Relaxed structures from a DFT study of Ga on Cu's site at the 1/2⟨110⟩ edge dislocation in Cu (Fm-3m)

They can include metastable forms and reference structures, such as a clean host or a free molecule. Learned potentials proposed many of the starting structures, and made any amorphous part.

The defect in the dipole's cell (Cu743Ga), relaxed in PBEsol with the first 506 atoms held:
744
Lattice="39.2928 0 0 0.0652 24.6673 2.1821 0 0 8.7284" pbc="T T T"
Cu 5.089 1.185 0.643
Cu 7.713 1.241 0.63
Cu 12.999 1.242 0.629
Cu 15.63 1.194 0.639
Cu 10.354 1.254 0.627
Cu 18.799 7.198 0.646
Cu 23.487 0.863 0.704
Cu 20.872 0.974 0.684
Cu 18.251 1.096 0.66
Cu 4.413 7.314 0.707
Cu 16.393 7.328 0.745
Cu 6.801 7.376 0.841
Cu 14.007 7.36 0.882
Cu 9.194 7.347 0.952
Cu 11.606 7.337 0.968
Cu 11.69 3.262 1.247
Cu 1.09 3.043 1.344
Cu 19.637 3.057 1.338
Cu 3.714 3.163 1.313
Cu 6.355 3.248 1.277
Cu 14.358 3.248 1.267
Cu 17.007 3.177 1.303
Cu 9.016 3.266 1.251
Cu 25.071 9.005 1.345
Cu 27.552 8.967 1.328
Cu 30.038 8.955 1.322
Cu 32.524 8.962 1.328
Cu 35.009 8.998 1.342
Cu 27.433 2.8 1.384
Cu 22.25 2.94 1.364
Cu 24.846 2.852 1.379
Cu 22.6 9.085 1.366
Cu 37.483 9.075 1.36
Cu 0.648 9.191 1.385
Cu 20.147 9.207 1.397
Cu 3.089 9.328 1.43
Cu 17.708 9.346 1.448
Cu 22.742 15.31 1.433
Cu 5.526 9.432 1.498
Cu 15.269 9.433 1.52
Cu 20.303 15.45 1.482
Cu 5.437 15.64 1.531
Cu 15.375 15.643 1.532
Cu 17.848 15.568 1.511
Cu 7.921 15.679 1.546
Cu 12.893 15.679 1.548
Cu 10.399 9.442 1.607
Cu 12.832 9.444 1.587
Cu 7.966 9.455 1.571
Cu 10.407 15.689 1.554
Cu 10.356 5.27 1.825
Cu 13.034 5.269 1.841
Cu 4.961 5.233 1.935
Cu 15.742 5.24 1.909
Cu 7.671 5.276 1.856
Cu 21.044 5.02 2.031
Cu 38.989 5.01 2.039
Cu 2.3 5.124 2.001
Cu 18.425 5.138 1.986
Cu 28.745 4.833 2.072
Cu 31.298 4.831 2.073
Cu 23.625 4.925 2.056
Cu 26.189 4.862 2.068
Cu 33.853 4.858 2.071
Cu 36.414 4.918 2.061
Cu 23.883 11.112 2.106
Cu 26.346 11.054 2.075
Cu 21.429 11.22 2.137
Cu 24.061 17.325 2.143
Cu 1.818 11.341 2.164
Cu 18.982 11.357 2.171
Cu 4.266 11.46 2.203
Cu 6.72 11.522 2.248
Cu 16.533 11.468 2.212
Cu 21.652 17.459 2.234
Cu 24.803 23.457 2.235
Cu 22.181 23.559 2.213
Cu 19.561 23.681 2.189
Cu 3.9 23.779 2.171
Cu 16.947 23.789 2.17
Cu 6.506 23.856 2.16
Cu 9.114 23.892 2.158
Cu 11.727 23.894 2.159
Cu 14.338 23.862 2.16
Cu 9.175 11.532 2.286
Cu 11.625 11.528 2.291
Cu 14.078 11.518 2.26
Cu 19.193 17.585 2.266
Cu 6.636 17.729 2.274
Cu 14.188 17.732 2.275
Cu 16.699 17.677 2.273
Cu 9.154 17.755 2.276
Cu 11.671 17.755 2.277
Cu 3.779 1.138 2.835
Cu 6.399 1.22 2.817
Cu 14.316 1.224 2.814
Cu 16.941 1.15 2.831
Cu 9.031 1.251 2.81
Cu 11.678 1.251 2.809
Cu 24.998 6.94 2.784
Cu 27.512 6.899 2.781
Cu 30.03 6.886 2.78
Cu 32.547 6.896 2.782
Cu 35.064 6.934 2.784
Cu 22.495 7.017 2.787
Cu 37.572 7.008 2.784
Cu 0.765 7.115 2.794
Cu 20.02 7.13 2.805
Cu 3.209 7.248 2.841
Cu 25.143 13.148 2.826
Cu 24.791 0.82 2.893
Cu 22.18 0.915 2.877
Cu 19.562 1.036 2.854
Cu 17.591 7.269 2.869
Cu 22.69 13.235 2.871
Cu 20.244 13.369 2.907
Cu 3.01 13.484 2.937
Cu 17.794 13.494 2.938
Cu 5.608 7.36 2.953
Cu 15.2 7.36 2.996
Cu 5.47 13.57 2.965
Cu 7.936 13.607 2.993
Cu 10.403 13.612 3.007
Cu 12.869 13.604 2.997
Cu 15.334 13.572 2.97
Cu 20.692 19.578 3.042
Cu 18.099 19.684 3.009
Cu 5.306 19.753 2.991
Cu 7.864 19.8 2.985
Cu 10.417 19.815 2.985
Cu 12.971 19.803 2.987
Cu 15.529 19.76 2.993
Cu 12.81 7.347 3.118
Cu 7.995 7.365 3.088
Cu 23.334 19.458 3.099
Cu 10.399 7.336 3.155
Cu 7.683 3.263 3.444
Cu 10.353 3.264 3.428
Cu 13.026 3.259 3.437
Cu 20.946 2.996 3.534
Cu 2.4 3.104 3.512
Cu 18.324 3.12 3.504
Cu 5.032 3.214 3.477
Cu 15.685 3.222 3.467
Cu 23.833 9.04 3.537
Cu 26.311 8.982 3.518
Cu 28.795 8.958 3.506
Cu 31.281 8.956 3.506
Cu 33.767 8.975 3.517
Cu 36.248 9.031 3.533
Cu 26.14 2.821 3.565
Cu 23.549 2.892 3.555
Cu 21.371 9.142 3.562
Cu 38.715 9.129 3.553
Cu 1.87 9.259 3.587
Cu 18.926 9.278 3.602
Cu 4.307 9.389 3.643
Cu 23.96 15.253 3.582
Cu 21.523 15.38 3.643
Cu 14.05 9.445 3.74
Cu 16.489 9.4 3.664
Cu 6.747 9.452 3.719
Cu 19.077 15.513 3.68
Cu 4.199 15.605 3.705
Cu 16.613 15.611 3.704
Cu 6.678 15.664 3.721
Cu 9.164 15.687 3.733
Cu 11.65 15.686 3.735
Cu 14.135 15.665 3.723
Cu 22.108 21.536 3.732
Cu 19.487 21.659 3.703
Cu 6.545 21.821 3.673
Cu 14.296 21.827 3.674
Cu 16.885 21.76 3.683
Cu 9.128 21.856 3.671
Cu 11.711 21.858 3.672
Cu 9.183 9.448 3.778
Cu 11.615 9.441 3.786
Cu 9.018 5.274 4.016
Cu 11.693 5.269 4.009
Cu 17.093 5.196 4.133
Cu 6.315 5.265 4.074
Cu 14.385 5.262 4.051
Cu 24.909 4.889 4.246
Cu 35.132 4.884 4.25
Cu 22.338 4.968 4.228
Cu 37.699 4.961 4.234
Cu 0.993 5.065 4.204
Cu 19.741 5.077 4.194
Cu 3.622 5.183 4.154
Cu 27.579 11.041 4.244
Cu 27.468 4.844 4.253
Cu 30.021 4.828 4.255
Cu 32.575 4.841 4.255
Cu 25.114 11.077 4.273
Cu 22.654 11.16 4.304
Cu 20.205 11.288 4.336
Cu 5.203 23.822 4.347
Cu 15.642 23.831 4.346
Cu 7.809 23.879 4.34
Cu 10.42 23.897 4.341
Cu 13.033 23.882 4.341
Cu 3.041 11.406 4.365
Cu 17.758 11.419 4.373
Cu 5.492 11.499 4.407
Cu 15.305 11.501 4.418
Cu 22.862 17.388 4.38
Cu 20.428 17.526 4.438
Cu 23.492 23.503 4.407
Cu 20.87 23.62 4.383
Cu 18.253 23.739 4.361
Cu 7.948 11.531 4.452
Cu 10.4 11.53 4.475
Cu 12.851 11.526 4.461
Cu 17.949 17.636 4.453
Cu 5.379 17.704 4.455
Cu 7.895 17.745 4.457
Cu 12.93 17.747 4.459
Cu 15.445 17.709 4.456
Cu 10.413 17.758 4.459
Cu 20.872 0.974 5.048
Cu 18.251 1.096 5.024
Cu 5.089 1.185 5.007
Cu 7.713 1.241 4.994
Cu 12.999 1.242 4.993
Cu 15.63 1.194 5.003
Cu 10.354 1.254 4.991
Cu 26.254 6.915 4.964
Cu 28.771 6.889 4.962
Cu 31.288 6.888 4.963
Cu 33.806 6.911 4.966
Cu 23.744 6.974 4.967
Cu 36.32 6.966 4.966
Cu 21.253 7.069 4.975
Cu 38.819 7.058 4.969
Cu 1.993 7.179 4.992
Cu 18.799 7.198 5.011
Cu 23.916 13.183 5.031
Cu 23.487 0.863 5.068
Cu 4.413 7.314 5.071
Cu 16.393 7.328 5.109
Cu 21.467 13.3 5.072
Cu 19.02 13.436 5.105
Cu 4.239 13.533 5.133
Cu 16.565 13.54 5.136
Cu 6.801 7.376 5.206
Cu 14.007 7.36 5.246
Cu 6.703 13.594 5.162
Cu 9.17 13.612 5.185
Cu 11.636 13.61 5.187
Cu 14.101 13.593 5.167
Cu 22.005 19.517 5.248
Cu 19.391 19.634 5.205
Cu 16.812 19.727 5.182
Cu 6.586 19.781 5.169
Cu 9.141 19.811 5.166
Cu 11.694 19.812 5.167
Cu 14.249 19.785 5.171
Cu 9.194 7.347 5.316
Cu 11.606 7.337 5.332
Cu 6.355 3.248 5.641
Cu 14.358 3.248 5.632
Cu 9.016 3.266 5.615
Cu 11.69 3.262 5.612
Cu 27.433 2.8 5.749
Cu 22.25 2.94 5.728
Cu 24.846 2.852 5.743
Cu 1.09 3.043 5.708
Cu 19.637 3.057 5.702
Cu 3.714 3.163 5.677
Cu 17.007 3.177 5.668
Cu 25.071 9.005 5.709
Cu 27.552 8.967 5.693
Cu 30.038 8.955 5.686
Cu 32.524 8.962 5.692
Cu 35.009 8.998 5.707
Cu 22.6 9.085 5.73
Cu 37.483 9.075 5.724
Cu 0.648 9.191 5.75
Cu 20.147 9.207 5.761
Cu 3.089 9.328 5.794
Cu 17.708 9.346 5.812
Cu 22.742 15.31 5.798
Cu 20.303 15.45 5.846
Cu 5.526 9.432 5.862
Cu 15.269 9.433 5.884
Cu 7.966 9.455 5.936
Cu 5.437 15.64 5.896
Cu 15.375 15.643 5.896
Cu 17.848 15.568 5.875
Cu 7.921 15.679 5.91
Cu 10.407 15.689 5.918
Cu 12.893 15.679 5.912
Cu 23.424 21.477 5.933
Cu 20.795 21.598 5.898
Cu 18.184 21.713 5.874
Cu 5.251 21.791 5.859
Cu 7.837 21.843 5.854
Cu 13.003 21.847 5.855
Cu 15.589 21.798 5.86
Cu 10.42 21.861 5.854
Cu 10.399 9.442 5.971
Cu 12.832 9.444 5.951
Cu 7.671 5.276 6.22
Cu 10.356 5.27 6.189
Cu 13.034 5.268 6.205
Cu 18.425 5.138 6.35
Cu 4.961 5.233 6.299
Cu 15.742 5.24 6.273
Cu 28.745 4.833 6.436
Cu 31.298 4.831 6.437
Cu 23.625 4.925 6.421
Cu 26.189 4.862 6.432
Cu 33.853 4.858 6.435
Cu 36.414 4.918 6.425
Cu 21.044 5.02 6.395
Cu 38.989 5.01 6.403
Cu 2.3 5.124 6.365
Cu 26.346 11.054 6.439
Cu 23.883 11.112 6.471
Cu 21.429 11.22 6.501
Cu 1.818 11.341 6.528
Cu 18.982 11.357 6.535
Cu 24.061 17.325 6.507
Cu 3.9 23.779 6.536
Cu 16.947 23.789 6.534
Cu 6.506 23.856 6.524
Cu 9.114 23.892 6.523
Cu 11.727 23.894 6.523
Cu 14.338 23.862 6.525
Cu 4.266 11.46 6.567
Cu 6.72 11.522 6.612
Cu 9.175 11.532 6.65
Cu 14.078 11.518 6.624
Cu 16.533 11.468 6.577
Cu 21.652 17.459 6.599
Cu 19.193 17.585 6.631
Cu 6.636 17.729 6.638
Cu 14.188 17.732 6.639
Cu 16.699 17.677 6.637
Cu 9.154 17.755 6.641
Cu 11.671 17.755 6.642
Cu 24.803 23.457 6.599
Cu 22.181 23.559 6.577
Cu 19.561 23.681 6.553
Cu 11.625 11.528 6.655
Cu 24.998 6.94 7.148
Cu 27.512 6.899 7.145
Cu 30.03 6.886 7.144
Cu 32.547 6.896 7.146
Cu 35.064 6.934 7.148
Cu 37.572 7.008 7.148
Cu 22.18 0.915 7.241
Cu 19.562 1.036 7.218
Cu 3.779 1.138 7.199
Cu 6.399 1.22 7.181
Cu 14.316 1.224 7.178
Cu 16.941 1.15 7.195
Cu 9.031 1.251 7.173
Cu 11.678 1.251 7.173
Cu 22.495 7.017 7.151
Cu 0.765 7.115 7.157
Cu 20.02 7.13 7.168
Cu 3.209 7.248 7.204
Cu 17.591 7.269 7.233
Cu 25.143 13.148 7.19
Cu 22.69 13.235 7.235
Cu 24.791 0.82 7.256
Cu 5.608 7.36 7.316
Cu 20.244 13.369 7.271
Cu 3.01 13.484 7.302
Cu 17.794 13.494 7.303
Cu 5.47 13.57 7.33
Cu 15.334 13.572 7.334
Cu 7.864 19.8 7.349
Cu 10.417 19.815 7.349
Cu 15.2 7.36 7.36
Cu 7.936 13.607 7.357
Cu 10.403 13.612 7.371
Cu 12.869 13.604 7.362
Cu 20.692 19.578 7.406
Cu 18.099 19.684 7.374
Cu 5.306 19.753 7.355
Cu 12.971 19.803 7.351
Cu 15.529 19.76 7.357
Cu 10.399 7.336 7.519
Cu 12.809 7.347 7.482
Cu 7.995 7.365 7.452
Cu 23.334 19.458 7.463
Cu 5.032 3.214 7.841
Cu 15.685 3.222 7.83
Cu 7.683 3.263 7.808
Cu 10.353 3.264 7.792
Cu 13.026 3.259 7.801
Cu 26.14 2.821 7.929
Cu 23.549 2.892 7.919
Cu 20.946 2.996 7.898
Cu 2.4 3.104 7.875
Cu 18.324 3.12 7.868
Cu 23.833 9.04 7.901
Cu 26.311 8.982 7.882
Cu 28.795 8.958 7.869
Cu 31.281 8.956 7.869
Cu 33.767 8.975 7.881
Cu 36.248 9.031 7.896
Cu 21.371 9.142 7.926
Cu 38.715 9.129 7.917
Cu 23.96 15.253 7.947
Cu 1.87 9.259 7.951
Cu 18.926 9.278 7.965
Cu 4.307 9.389 8.007
Cu 16.489 9.4 8.028
Cu 21.523 15.379 8.007
Cu 19.077 15.513 8.045
Cu 6.545 21.821 8.037
Cu 14.296 21.827 8.038
Cu 16.885 21.76 8.048
Cu 9.128 21.856 8.036
Cu 11.711 21.858 8.036
Cu 9.183 9.448 8.142
Cu 14.05 9.445 8.104
Cu 6.747 9.452 8.083
Cu 4.199 15.605 8.07
Cu 16.613 15.611 8.069
Cu 6.678 15.664 8.086
Cu 9.164 15.687 8.098
Cu 11.65 15.686 8.099
Cu 14.135 15.665 8.088
Cu 22.108 21.536 8.097
Cu 19.487 21.659 8.067
Cu 11.615 9.441 8.15
Cu 6.315 5.265 8.438
Cu 9.018 5.274 8.38
Cu 11.693 5.269 8.373
Cu 14.385 5.262 8.414
Cu 3.622 5.183 8.518
Cu 17.093 5.196 8.497
Cu 27.468 4.844 8.616
Cu 30.021 4.828 8.618
Cu 32.575 4.841 8.619
Cu 24.909 4.889 8.609
Cu 35.132 4.884 8.613
Cu 22.338 4.968 8.592
Cu 37.699 4.961 8.597
Cu 0.993 5.065 8.568
Cu 19.741 5.077 8.558
Cu 27.579 11.041 8.608
Cu 25.114 11.077 8.637
Cu 22.654 11.16 8.668
Cu 20.205 11.288 8.699
Cu 3.041 11.406 8.729
Cu 17.758 11.419 8.737
Cu 22.862 17.388 8.744
Cu 20.87 23.62 8.748
Cu 18.253 23.739 8.725
Cu 5.203 23.822 8.711
Cu 15.642 23.831 8.711
Cu 7.809 23.879 8.705
Cu 10.42 23.897 8.706
Cu 13.033 23.882 8.706
Cu 5.492 11.499 8.771
Cu 7.948 11.531 8.816
Cu 10.4 11.53 8.839
Cu 12.851 11.526 8.825
Cu 15.305 11.501 8.782
Cu 20.428 17.526 8.803
Cu 17.949 17.636 8.818
Cu 5.379 17.704 8.82
Cu 7.895 17.745 8.822
Cu 12.93 17.747 8.823
Cu 15.445 17.709 8.821
Cu 10.413 17.758 8.824
Cu 23.492 23.503 8.771
Cu 26.254 6.915 9.328
Cu 28.771 6.889 9.326
Cu 31.288 6.888 9.327
Cu 33.806 6.911 9.329
Cu 23.744 6.974 9.331
Cu 36.32 6.966 9.33
Cu 21.253 7.069 9.338
Cu 38.819 7.058 9.332
Cu 1.993 7.179 9.356
Cu 23.916 13.183 9.396
Cu 21.467 13.3 9.436
Cu 19.02 13.436 9.47
Cu 4.239 13.533 9.498
Cu 16.565 13.54 9.501
Cu 6.703 13.594 9.527
Cu 9.17 13.612 9.549
Cu 14.101 13.593 9.532
Cu 16.812 19.727 9.546
Cu 6.586 19.781 9.534
Cu 9.141 19.811 9.531
Cu 11.694 19.812 9.532
Cu 14.249 19.785 9.536
Cu 11.636 13.61 9.552
Cu 22.005 19.517 9.613
Cu 19.391 19.634 9.57
Cu 18.184 21.713 10.239
Cu 5.251 21.791 10.224
Cu 7.837 21.843 10.218
Cu 13.003 21.847 10.22
Cu 15.589 21.798 10.224
Cu 10.42 21.861 10.219
Cu 23.424 21.477 10.297
Cu 20.795 21.598 10.263
Cu 26.094 0.788 0.715
Cu 28.705 0.753 0.716
Cu 31.32 0.752 0.715
Cu 33.927 0.786 0.713
Cu 36.533 0.857 0.703
Cu 39.145 0.963 0.686
Cu 2.47 1.083 0.664
Cu 30.016 2.783 1.385
Cu 32.599 2.799 1.385
Cu 35.184 2.847 1.381
Cu 37.776 2.932 1.367
Cu 25.18 15.216 1.362
Cu 34.924 15.2 1.369
Cu 37.365 15.297 1.437
Cu 0.51 15.44 1.485
Cu 2.965 15.559 1.513
Cu 28.845 17.305 1.913
Cu 31.255 17.296 1.914
Cu 26.447 17.281 2.007
Cu 33.657 17.259 2.011
Cu 28.812 11.034 2.053
Cu 31.277 11.031 2.053
Cu 33.744 11.045 2.074
Cu 36.209 11.1 2.103
Cu 38.665 11.207 2.131
Cu 36.054 17.302 2.151
Cu 38.462 17.452 2.241
Cu 27.429 23.406 2.248
Cu 30.073 23.394 2.248
Cu 32.717 23.401 2.242
Cu 35.343 23.453 2.23
Cu 37.963 23.552 2.211
Cu 1.289 23.67 2.191
Cu 1.63 17.575 2.269
Cu 4.125 17.67 2.272
Cu 27.597 13.119 2.781
Cu 30.049 13.113 2.763
Cu 32.5 13.109 2.783
Cu 34.956 13.134 2.828
Cu 27.398 0.767 2.899
Cu 30.011 0.75 2.899
Cu 32.624 0.764 2.897
Cu 35.23 0.816 2.891
Cu 37.839 0.908 2.878
Cu 1.161 1.024 2.858
Cu 37.409 13.223 2.87
Cu 0.562 13.356 2.906
Cu 0.157 19.568 3.037
Cu 2.741 19.674 3.007
Cu 36.839 19.447 3.084
Cu 26.033 19.384 3.18
Cu 28.721 19.375 3.228
Cu 31.366 19.371 3.231
Ga 34.095 19.382 3.178
Cu 39.077 2.985 3.538
Cu 26.4 15.2 3.506
Cu 28.835 15.201 3.455
Cu 31.266 15.196 3.457
Cu 33.703 15.184 3.512
Cu 28.724 2.788 3.567
Cu 31.308 2.787 3.568
Cu 33.891 2.818 3.567
Cu 36.478 2.885 3.557
Cu 36.144 15.238 3.589
Cu 38.581 15.369 3.646
Cu 1.735 15.503 3.683
Cu 38.04 21.531 3.73
Cu 1.36 21.65 3.703
Cu 3.957 21.751 3.684
Cu 24.743 21.43 3.77
Cu 27.396 21.388 3.801
Cu 30.06 21.387 3.813
Cu 32.72 21.391 3.801
Cu 35.414 21.432 3.765
Cu 27.643 17.292 4.132
Cu 30.05 17.306 4.085
Cu 32.455 17.275 4.143
Cu 30.045 11.032 4.232
Cu 32.511 11.035 4.244
Cu 34.977 11.066 4.271
Cu 37.438 11.148 4.299
Cu 0.596 11.273 4.329
Cu 25.255 17.288 4.258
Cu 34.855 17.266 4.273
Cu 37.252 17.377 4.392
Cu 0.394 17.517 4.443
Cu 26.113 23.426 4.425
Cu 28.747 23.398 4.432
Cu 31.392 23.399 4.429
Cu 34.031 23.422 4.417
Cu 36.656 23.501 4.404
Cu 39.275 23.611 4.384
Cu 2.596 23.728 4.363
Cu 2.875 17.627 4.454
Cu 28.823 13.115 4.95
Cu 2.47 1.083 5.029
Cu 26.371 13.128 4.984
Cu 31.274 13.112 4.951
Cu 33.728 13.118 4.986
Cu 36.183 13.172 5.032
Cu 26.094 0.788 5.079
Cu 28.704 0.754 5.081
Cu 31.319 0.751 5.079
Cu 33.928 0.782 5.077
Cu 36.533 0.856 5.067
Cu 39.145 0.964 5.051
Cu 38.631 13.288 5.071
Cu 1.785 13.424 5.104
Cu 38.138 19.509 5.242
Cu 1.45 19.624 5.203
Cu 4.025 19.718 5.18
Cu 24.679 19.411 5.321
Cu 35.473 19.403 5.325
Cu 27.386 19.375 5.394
Cu 30.058 19.375 5.418
Cu 32.719 19.369 5.416
Cu 30.051 15.202 5.631
Cu 30.017 2.783 5.749
Cu 32.599 2.797 5.75
Cu 35.183 2.846 5.745
Cu 37.776 2.931 5.731
Cu 25.18 15.216 5.726
Cu 27.618 15.198 5.657
Cu 32.484 15.19 5.663
Cu 34.924 15.203 5.735
Cu 37.362 15.3 5.803
Cu 0.508 15.44 5.849
Cu 2.964 15.559 5.877
Cu 36.725 21.474 5.929
Cu 0.056 21.591 5.897
Cu 2.66 21.704 5.874
Cu 26.068 21.399 5.97
Cu 28.727 21.385 5.992
Cu 31.395 21.385 5.992
Cu 34.07 21.396 5.966
Cu 28.844 17.304 6.278
Cu 31.257 17.3 6.282
Cu 28.811 11.034 6.417
Cu 31.277 11.031 6.417
Cu 33.744 11.046 6.439
Cu 26.447 17.281 6.371
Cu 33.657 17.268 6.383
Cu 36.209 11.102 6.468
Cu 38.664 11.207 6.495
Cu 36.046 17.315 6.52
Cu 38.461 17.451 6.607
Cu 1.63 17.575 6.633
Cu 4.125 17.67 6.637
Cu 27.428 23.407 6.612
Cu 30.069 23.395 6.613
Cu 32.715 23.402 6.604
Cu 35.344 23.452 6.592
Cu 37.966 23.552 6.576
Cu 1.289 23.671 6.556
Cu 27.597 13.119 7.145
Cu 30.048 13.113 7.127
Cu 32.5 13.111 7.148
Cu 37.837 0.906 7.242
Cu 1.16 1.023 7.222
Cu 34.956 13.137 7.192
Cu 37.408 13.224 7.235
Cu 30.013 0.747 7.262
Cu 27.399 0.765 7.263
Cu 32.625 0.761 7.261
Cu 35.229 0.814 7.256
Cu 0.561 13.357 7.27
Cu 0.154 19.568 7.401
Cu 2.74 19.674 7.371
Cu 26.034 19.384 7.544
Cu 34.102 19.375 7.543
Cu 36.817 19.45 7.451
Cu 28.725 19.375 7.592
Cu 31.39 19.371 7.598
Cu 28.835 15.201 7.819
Cu 31.266 15.195 7.821
Cu 28.725 2.787 7.931
Cu 31.308 2.786 7.931
Cu 33.891 2.818 7.93
Cu 36.478 2.885 7.921
Cu 39.077 2.985 7.902
Cu 26.4 15.2 7.87
Cu 33.702 15.187 7.878
Cu 36.144 15.241 7.953
Cu 38.58 15.371 8.011
Cu 1.735 15.503 8.047
Cu 3.957 21.751 8.048
Cu 24.743 21.43 8.134
Cu 35.401 21.421 8.12
Cu 38.038 21.529 8.091
Cu 1.359 21.649 8.067
Cu 27.396 21.387 8.166
Cu 30.064 21.383 8.174
Cu 32.738 21.379 8.154
Cu 30.051 17.307 8.447
Cu 27.643 17.293 8.496
Cu 32.459 17.28 8.499
Cu 30.044 11.03 8.596
Cu 32.511 11.035 8.608
Cu 34.977 11.067 8.635
Cu 25.255 17.288 8.622
Cu 34.849 17.27 8.63
Cu 37.438 11.148 8.663
Cu 0.596 11.273 8.693
Cu 39.273 23.61 8.748
Cu 2.595 23.728 8.727
Cu 37.246 17.383 8.753
Cu 0.394 17.516 8.806
Cu 2.874 17.626 8.818
Cu 26.114 23.426 8.79
Cu 28.749 23.396 8.796
Cu 31.397 23.393 8.79
Cu 34.032 23.419 8.78
Cu 36.652 23.496 8.765
Cu 26.37 13.128 9.348
Cu 28.823 13.114 9.314
Cu 31.273 13.111 9.315
Cu 33.727 13.117 9.351
Cu 36.184 13.171 9.396
Cu 38.632 13.287 9.434
Cu 1.785 13.424 9.469
Cu 4.025 19.718 9.544
Cu 38.141 19.508 9.603
Cu 1.45 19.623 9.566
Cu 24.678 19.411 9.685
Cu 32.731 19.367 9.744
Cu 35.489 19.397 9.656
Cu 27.384 19.375 9.756
Cu 30.056 19.374 9.779
Cu 27.618 15.198 10.021
Cu 30.049 15.2 9.995
Cu 32.482 15.186 10.025
Cu 2.661 21.703 10.238
Cu 26.067 21.399 10.334
Cu 31.396 21.383 10.347
Cu 34.076 21.398 10.31
Cu 36.727 21.473 10.286
Cu 0.055 21.59 10.261
Cu 28.73 21.384 10.355
